Relaxed structures from a DFT study of the B20 CoSi(001) / 7 atomic planes of Ta-terminated rock-salt TaN(111) / B20 CoSi(001) junction

They can include metastable forms and reference structures, such as a clean host or a free molecule. Learned potentials proposed many of the starting structures, and made any amorphous part.

One of the parted halves (50 Co, 36 N, 50 Si and 48 Ta atoms), relaxed in r2SCAN with the first 40 atoms held:
184
Lattice="6.2043 0 0 -3.1022 15.7141 0 0 0 45" pbc="T T F"
Co 4.65 0.257 6.5
Si 3.68 2.484 6.549
Co 1.548 3.4 6.5
Si 0.578 5.627 6.549
Co 4.65 6.543 6.5
Si 3.68 8.77 6.549
Co 1.548 9.686 6.5
Si 0.578 11.913 6.549
Co -1.554 12.829 6.5
Si -2.524 15.055 6.549
Co 2.201 0.913 7.411
Si -0.001 1.9 7.367
Co 5.304 4.056 7.411
Si 3.102 5.043 7.367
Co 2.201 7.199 7.411
Si -0.001 8.185 7.367
Co -0.901 10.341 7.411
Si 3.102 11.328 7.367
Co 2.201 13.484 7.411
Si -0.001 14.471 7.367
Co 0.003 0.002 8.679
Si 4.075 0.918 8.728
Co 3.105 3.145 8.679
Si 0.973 4.061 8.728
Co 0.003 6.288 8.679
Si 4.075 7.204 8.728
Co 3.105 9.431 8.679
Si 0.973 10.347 8.728
Co 0.003 12.573 8.679
Si -2.129 13.489 8.728
Si 1.552 1.503 9.546
Si 4.654 4.645 9.546
Si 1.552 7.788 9.546
Si -1.55 10.931 9.546
Si 1.552 14.074 9.546
Co 5.554 2.489 9.59
Co 2.452 5.632 9.59
Co -0.65 8.775 9.59
Co 2.452 11.918 9.59
Co -0.65 15.061 9.59
Co 4.638 0.242 10.858
Si 3.675 2.482 10.891
Co 1.546 3.407 10.852
Si 0.574 5.633 10.896
Co 4.642 6.551 10.856
Si 3.678 8.794 10.919
Co 1.55 9.703 10.877
Si 0.578 11.918 10.938
Co -1.558 12.826 10.886
Si -2.526 15.031 10.911
Si 0.011 1.888 11.69
Co 5.308 4.056 11.734
Si 3.093 5.051 11.709
Si 0.003 8.195 11.708
Si -0.01 14.454 11.75
Co 2.209 0.902 11.754
Co 2.197 7.21 11.756
Co -0.895 10.356 11.792
Si 3.106 11.338 11.762
Co 2.206 13.467 11.792
Co 0.024 0.015 12.996
Co 3.091 3.165 13.002
Co 0.011 6.304 12.999
Si 4.079 0.91 13.057
Si 0.964 4.079 13.095
Si 4.059 7.195 13.063
Co 3.097 9.453 13.071
Co -0.005 12.576 13.099
Si 0.972 10.364 13.178
Si -2.135 13.493 13.203
Si 4.652 4.646 13.823
Si 1.555 1.531 13.865
Co 5.577 2.49 13.867
Co 2.409 5.643 13.95
Si 1.552 7.815 13.887
Co -0.645 8.754 13.889
Si 1.556 14.064 13.91
Si -1.52 10.951 13.964
Co 2.45 11.92 14.044
Co -0.695 15.098 13.985
Co 4.746 0.239 15.134
Si 3.737 2.552 15.203
Co 4.624 6.433 15.159
Co 1.554 3.411 15.271
Si 3.694 8.709 15.26
Co 1.605 9.672 15.395
Co -1.489 12.826 15.439
Si 0.6 5.551 15.486
Si 0.597 11.848 15.619
Si -2.467 15.068 15.759
Si -0.01 1.804 15.949
Si -0.079 7.91 15.879
Co 2.328 1.098 16.039
Co 5.261 4.02 16.002
Si 3.13 4.994 16.058
Co 2.158 7.149 16.074
Co -0.85 10.087 16.108
Si 3.252 11.231 16.099
Si 0.022 14.686 16.066
Co 2.073 13.491 16.15
Ta 4.837 0.372 17.818
Ta 3.432 3.021 17.86
Ta 5.048 5.743 17.927
Ta 3.392 8.497 17.935
Ta 0.255 3.078 18.085
Ta 1.773 10.982 18.1
Ta 3.429 13.508 18.136
Ta 1.795 0.328 18.207
Ta 1.851 5.723 18.23
Ta 0.382 8.419 18.209
Ta -1.321 11.03 18.214
Ta 0.254 13.448 18.205
N 1.991 3.858 19.211
N 3.522 6.67 19.19
N 0.228 1.27 19.279
N 1.879 14.453 19.299
N 3.35 1.324 19.372
N 4.848 3.975 19.355
N -1.245 9.205 19.364
N 0.16 6.66 19.463
N 1.851 9.248 19.521
N 0.328 11.733 19.493
N 3.249 11.855 19.579
N -1.358 14.413 19.581
Ta 0.315 4.764 20.538
Ta 4.944 2.081 20.612
Ta 1.884 7.351 20.61
Ta 1.677 2.345 20.693
Ta 3.241 4.94 20.666
Ta -1.467 7.546 20.731
Ta 3.417 10.007 20.695
Ta 0.333 15.229 20.684
Ta -1.24 12.637 20.757
Ta 1.653 12.839 20.815
Ta -3.023 15.401 20.781
Ta 0.061 10.161 20.869
N 3.376 3.079 21.843
N 4.956 5.654 21.821
N 1.834 0.492 21.867
N 0.307 8.27 21.876
N 0.016 3.155 22.026
N 1.794 10.935 21.966
N 3.351 13.542 21.961
N 4.645 0.535 22.141
N 1.567 5.754 22.066
N 3.091 8.393 22.127
N -1.575 11.032 22.189
N 0 13.65 22.19
Ta 0.153 1.299 23.202
Ta 1.712 3.886 23.175
Ta 3.29 6.518 23.205
Ta -1.388 9.157 23.248
Ta 4.645 4.092 23.339
Ta -0.027 6.691 23.328
Ta 0.135 11.782 23.305
Ta 1.705 14.394 23.298
Ta 3.073 1.476 23.381
Ta 1.515 9.293 23.425
Ta -1.599 14.599 23.366
Ta 3.052 11.946 23.451
N 0.142 4.821 24.44
N 4.795 2.232 24.459
N 1.704 7.415 24.457
N 3.249 10.059 24.504
N -1.45 12.732 24.539
N 0.113 15.341 24.509
N 1.398 2.323 24.627
N 2.969 4.931 24.597
N 4.519 7.564 24.644
N -0.162 10.189 24.693
N 1.408 12.836 24.714
N 2.979 15.445 24.675
Ta 3.059 3.159 25.706
Ta 4.621 5.761 25.714
Ta -0.05 8.383 25.749
Ta 1.496 0.559 25.786
Ta 1.435 5.806 25.828
Ta 1.506 11.028 25.763
Ta 3.075 13.654 25.822
Ta 4.545 0.605 25.88
Ta -0.11 3.197 25.854
Ta 2.982 8.426 25.873
Ta -1.673 11.07 25.921
Ta -0.129 13.711 25.908

One of the parted halves (50 Co, 36 N, 50 Si and 48 Ta atoms, net moment 4 μB), relaxed in r2SCAN with the first 40 atoms held:
184
Lattice="6.2043 0 0 -3.1022 15.7141 0 0 0 45" pbc="T T F"
Co 4.65 0.257 6.5
Si 3.68 2.484 6.549
Co 1.548 3.4 6.5
Si 0.578 5.627 6.549
Co 4.65 6.543 6.5
Si 3.68 8.77 6.549
Co 1.548 9.686 6.5
Si 0.578 11.913 6.549
Co -1.554 12.829 6.5
Si -2.524 15.055 6.549
Co 2.201 0.913 7.411
Si -0.001 1.9 7.367
Co 5.304 4.056 7.411
Si 3.102 5.043 7.367
Co 2.201 7.199 7.411
Si -0.001 8.185 7.367
Co -0.901 10.341 7.411
Si 3.102 11.328 7.367
Co 2.201 13.484 7.411
Si -0.001 14.471 7.367
Co 0.003 0.002 8.679
Si 4.075 0.918 8.728
Co 3.105 3.145 8.679
Si 0.973 4.061 8.728
Co 0.003 6.288 8.679
Si 4.075 7.204 8.728
Co 3.105 9.431 8.679
Si 0.973 10.347 8.728
Co 0.003 12.573 8.679
Si -2.129 13.489 8.728
Si 1.552 1.503 9.546
Si 4.654 4.645 9.546
Si 1.552 7.788 9.546
Si -1.55 10.931 9.546
Si 1.552 14.074 9.546
Co 5.554 2.489 9.59
Co 2.452 5.632 9.59
Co -0.65 8.775 9.59
Co 2.452 11.918 9.59
Co -0.65 15.061 9.59
Co 4.618 0.218 10.872
Si 3.676 2.477 10.899
Co 1.548 3.4 10.855
Si 0.579 5.626 10.91
Co 4.645 6.546 10.858
Si 3.682 8.788 10.936
Co 1.555 9.697 10.881
Co -1.555 12.817 10.888
Si -2.528 15.013 10.914
Si 0.581 11.907 10.956
Si 0.009 1.895 11.691
Co 5.312 4.05 11.745
Si 3.093 5.048 11.719
Si 0.006 8.193 11.719
Co 2.204 0.871 11.765
Co 2.199 7.202 11.769
Co -0.892 10.349 11.805
Si 3.108 11.33 11.776
Co 2.214 13.472 11.809
Si -0.017 14.429 11.772
Co 0.016 0.025 12.994
Co 3.093 3.157 13.003
Co 0.014 6.302 13.006
Si 4.065 0.915 13.068
Si 0.968 4.073 13.104
Si 4.06 7.192 13.073
Co 3.095 9.446 13.088
Co -0.001 12.56 13.121
Si 0.971 10.35 13.198
Si -2.131 13.467 13.22
Si 4.652 4.637 13.833
Si 1.561 1.534 13.884
Co 5.579 2.47 13.877
Si 1.552 7.808 13.908
Co -0.639 8.742 13.908
Si 1.55 14.044 13.933
Co 2.408 5.64 13.959
Si -1.521 10.94 13.983
Co -0.715 15.092 14.005
Co 2.458 11.909 14.063
Co 4.76 0.244 15.126
Si 3.739 2.565 15.213
Co 4.63 6.425 15.161
Co 1.561 3.411 15.278
Si 3.694 8.693 15.275
Co 1.59 9.655 15.446
Si 0.609 5.546 15.509
Co -1.476 12.833 15.471
Si 0.608 11.832 15.654
Si -2.457 15.081 15.823
Si -0.091 7.898 15.912
Si 0 1.814 15.974
Co 5.268 4.02 16.008
Co 2.349 1.102 16.052
Si 3.137 4.995 16.077
Co 2.164 7.141 16.09
Co -0.862 10.083 16.114
Si 3.255 11.232 16.122
Si 0.038 14.706 16.091
Co 2.076 13.498 16.166
Ta 4.857 0.375 17.839
Ta 3.445 3.028 17.876
Ta 5.064 5.755 17.938
Ta 3.403 8.508 17.947
Ta 0.268 3.093 18.107
Ta 1.8 10.99 18.133
Ta 1.809 0.343 18.231
Ta 0.394 8.426 18.229
Ta -1.298 11.042 18.224
Ta 0.277 13.455 18.221
Ta 3.448 13.517 18.158
Ta 1.869 5.731 18.253
N 2.009 3.864 19.233
N 3.542 6.68 19.205
N 0.24 1.279 19.298
N 1.897 14.461 19.323
N 3.372 1.33 19.388
N 4.863 3.981 19.373
N -1.23 9.219 19.381
N 0.177 6.665 19.482
N 1.87 9.254 19.542
N 0.341 11.744 19.517
N 3.274 11.861 19.601
N -1.336 14.421 19.6
Ta 4.962 2.086 20.635
Ta 0.332 4.767 20.559
Ta 1.903 7.357 20.629
Ta 1.695 2.35 20.714
Ta 3.262 4.948 20.684
Ta -1.446 7.552 20.749
Ta 3.44 10.011 20.719
Ta 0.354 15.235 20.706
Ta -1.22 12.641 20.779
Ta 1.673 12.847 20.84
Ta -3 15.407 20.805
Ta 0.08 10.164 20.888
N 4.974 5.661 21.842
N 1.855 0.499 21.886
N 3.395 3.087 21.864
N 0.327 8.275 21.896
N 0.034 3.16 22.047
N 1.813 10.942 21.987
N 3.37 13.547 21.984
N 1.586 5.759 22.085
N 3.111 8.397 22.148
N 4.664 0.541 22.164
N -1.556 11.039 22.21
N 0.02 13.656 22.211
Ta 0.172 1.306 23.223
Ta 1.731 3.891 23.195
Ta 3.308 6.521 23.224
Ta -0.009 6.696 23.346
Ta -1.367 9.163 23.267
Ta 0.155 11.789 23.325
Ta 1.724 14.4 23.321
Ta 3.092 1.481 23.402
Ta 4.666 4.097 23.361
Ta 1.534 9.297 23.444
Ta -1.58 14.608 23.383
Ta 3.072 11.95 23.473
N 4.815 2.236 24.48
N 0.163 4.828 24.46
N 1.721 7.421 24.478
N 3.268 10.065 24.525
N 0.131 15.347 24.531
N 1.419 2.328 24.649
N 2.988 4.935 24.617
N -1.432 12.74 24.559
N 4.539 7.568 24.662
N -0.14 10.194 24.713
N 1.429 12.841 24.734
N 3.001 15.449 24.696
Ta 3.079 3.165 25.727
Ta 4.642 5.767 25.734
Ta 1.517 0.564 25.809
Ta 1.455 5.812 25.849
Ta -0.026 8.388 25.77
Ta 1.528 11.033 25.785
Ta 3.096 13.659 25.845
Ta 4.567 0.61 25.901
Ta -0.088 3.202 25.875
Ta 3.004 8.433 25.893
Ta -1.65 11.074 25.941
Ta -0.109 13.716 25.93

One of the parted halves (50 Co and 50 Si atoms), relaxed in r2SCAN with the first 40 atoms held:
100
Lattice="6.2043 0 0 -3.1022 15.7141 0 0 0 45" pbc="T T F"
Co 2.739 3.07 34.443
Co -0.363 6.213 34.443
Co 2.739 9.356 34.443
Co -0.363 12.499 34.443
Co 2.739 15.642 34.443
Si 3.709 0.843 34.492
Si 0.607 3.986 34.492
Si 3.709 7.129 34.492
Si 0.607 10.272 34.492
Si -2.496 13.415 34.492
Si 1.185 1.428 35.31
Si 4.287 4.571 35.31
Si 1.185 7.713 35.31
Si -1.917 10.856 35.31
Si 1.185 13.999 35.31
Co 5.187 2.415 35.354
Co 2.085 5.557 35.354
Co -1.017 8.7 35.354
Co 2.085 11.843 35.354
Co -1.017 14.986 35.354
Co 4.284 0.183 36.622
Co 1.181 3.325 36.622
Co 4.284 6.468 36.622
Co 1.181 9.611 36.622
Co -1.921 12.754 36.622
Si 3.314 2.409 36.671
Si 0.211 5.552 36.671
Si 3.314 8.695 36.671
Si 0.211 11.838 36.671
Si -2.891 14.981 36.671
Co 1.835 0.838 37.533
Si 5.837 1.825 37.489
Co 4.937 3.981 37.533
Si 2.735 4.968 37.489
Co 1.835 7.124 37.533
Si -0.367 8.111 37.489
Co -1.267 10.267 37.533
Si 2.735 11.253 37.489
Co 1.835 13.41 37.533
Si -0.367 14.396 37.489
Si 3.36 2.311 28.015
Si 0.258 5.453 28.014
Si 3.36 8.596 28.014
Si 0.258 11.739 28.015
Si -2.844 14.882 28.015
Co 4.335 0.182 28.057
Co 1.232 3.325 28.057
Co 4.334 6.468 28.057
Co 1.232 9.61 28.058
Co -1.869 12.753 28.057
Si 5.842 1.804 28.621
Si 2.74 4.946 28.621
Si -0.362 8.089 28.621
Si 2.74 11.232 28.621
Si -0.362 14.375 28.621
Co 1.808 0.799 28.831
Co 4.91 3.942 28.831
Co 1.808 7.084 28.831
Co -1.294 10.227 28.831
Co 1.808 13.37 28.831
Si 3.709 0.835 30.132
Co 2.757 3.06 30.118
Si 0.606 3.978 30.132
Co -0.345 6.203 30.118
Si 3.708 7.12 30.132
Co 2.757 9.346 30.118
Si 0.606 10.263 30.132
Co -0.345 12.489 30.118
Si -2.496 13.406 30.132
Co 2.757 15.632 30.118
Si 1.177 1.434 30.934
Si 4.28 4.577 30.934
Si 1.177 7.72 30.934
Si -1.925 10.863 30.934
Si 1.177 14.006 30.934
Co 5.177 2.408 30.99
Co 2.075 5.551 30.989
Co -1.027 8.693 30.99
Co 2.075 11.836 30.99
Co -1.027 14.979 30.99
Co 4.279 0.184 32.272
Si 3.312 2.405 32.316
Co 1.177 3.327 32.272
Si 0.21 5.548 32.316
Co 4.279 6.469 32.272
Si 3.312 8.69 32.316
Co 1.177 9.612 32.272
Si 0.21 11.833 32.316
Co -1.925 12.755 32.272
Si -2.892 14.976 32.316
Si 5.833 1.827 33.124
Si 2.731 4.97 33.124
Si -0.371 8.112 33.124
Si 2.731 11.255 33.124
Si -0.371 14.398 33.124
Co 1.829 0.839 33.169
Co 4.931 3.982 33.168
Co 1.829 7.125 33.169
Co -1.273 10.267 33.169
Co 1.829 13.41 33.169

One of the parted halves (50 Co and 50 Si atoms, net moment 2.2 μB), relaxed in r2SCAN with the first 40 atoms held:
100
Lattice="6.2043 0 0 -3.1022 15.7141 0 0 0 45" pbc="T T F"
Co 2.739 3.07 34.443
Co -0.363 6.213 34.443
Co 2.739 9.356 34.443
Co -0.363 12.499 34.443
Co 2.739 15.642 34.443
Si 3.709 0.843 34.492
Si 0.607 3.986 34.492
Si 3.709 7.129 34.492
Si 0.607 10.272 34.492
Si -2.496 13.415 34.492
Si 1.185 1.428 35.31
Si 4.287 4.571 35.31
Si 1.185 7.713 35.31
Si -1.917 10.856 35.31
Si 1.185 13.999 35.31
Co 5.187 2.415 35.354
Co 2.085 5.557 35.354
Co -1.017 8.7 35.354
Co 2.085 11.843 35.354
Co -1.017 14.986 35.354
Co 4.284 0.183 36.622
Co 1.181 3.325 36.622
Co 4.284 6.468 36.622
Co 1.181 9.611 36.622
Co -1.921 12.754 36.622
Si 3.314 2.409 36.671
Si 0.211 5.552 36.671
Si 3.314 8.695 36.671
Si 0.211 11.838 36.671
Si -2.891 14.981 36.671
Co 1.835 0.838 37.533
Si 5.837 1.825 37.489
Co 4.937 3.981 37.533
Si 2.735 4.968 37.489
Co 1.835 7.124 37.533
Si -0.367 8.111 37.489
Co -1.267 10.267 37.533
Si 2.735 11.253 37.489
Co 1.835 13.41 37.533
Si -0.367 14.396 37.489
Si 0.247 11.756 27.948
Co 4.335 0.168 27.999
Si 3.35 2.326 27.951
Co 1.232 3.312 27.998
Si 0.243 5.47 27.953
Co 4.33 6.445 27.994
Si 3.365 8.604 27.959
Co 1.232 9.591 27.993
Co -1.87 12.737 28
Si -2.855 14.895 27.95
Si -0.369 8.064 28.545
Si 5.838 1.781 28.565
Si 2.733 4.924 28.562
Si 2.732 11.211 28.559
Si -0.366 14.353 28.565
Co 1.835 0.795 28.82
Co 4.939 3.938 28.826
Co 1.824 7.081 28.826
Co -1.261 10.217 28.824
Co 1.835 13.367 28.82
Si 3.717 0.842 30.109
Co 2.765 3.071 30.097
Si 0.615 3.982 30.111
Co -0.343 6.23 30.105
Si 3.709 7.132 30.1
Co 2.76 9.358 30.089
Si 0.613 10.271 30.11
Co -0.337 12.497 30.096
Si -2.487 13.415 30.109
Co 2.766 15.642 30.097
Si 1.188 1.438 30.917
Si 4.285 4.573 30.917
Si 1.188 7.734 30.917
Si -1.916 10.869 30.912
Si 1.186 14.011 30.915
Co 5.174 2.412 30.981
Co 2.065 5.565 30.983
Co -1.037 8.682 30.985
Co 2.072 11.838 30.976
Co -1.03 14.984 30.979
Co 4.287 6.464 32.234
Co 4.286 0.179 32.255
Si 3.314 2.401 32.308
Co 1.18 3.324 32.256
Si 0.217 5.548 32.317
Si 3.313 8.7 32.303
Co 1.183 9.612 32.258
Si 0.213 11.833 32.306
Co -1.918 12.751 32.254
Si -2.888 14.975 32.306
Si 5.84 1.823 33.113
Si 2.738 4.965 33.114
Si -0.357 8.112 33.123
Si 2.738 11.255 33.111
Si -0.364 14.395 33.112
Co 1.836 0.837 33.164
Co 4.937 3.981 33.16
Co 1.853 7.126 33.158
Co -1.269 10.265 33.164
Co 1.837 13.408 33.164
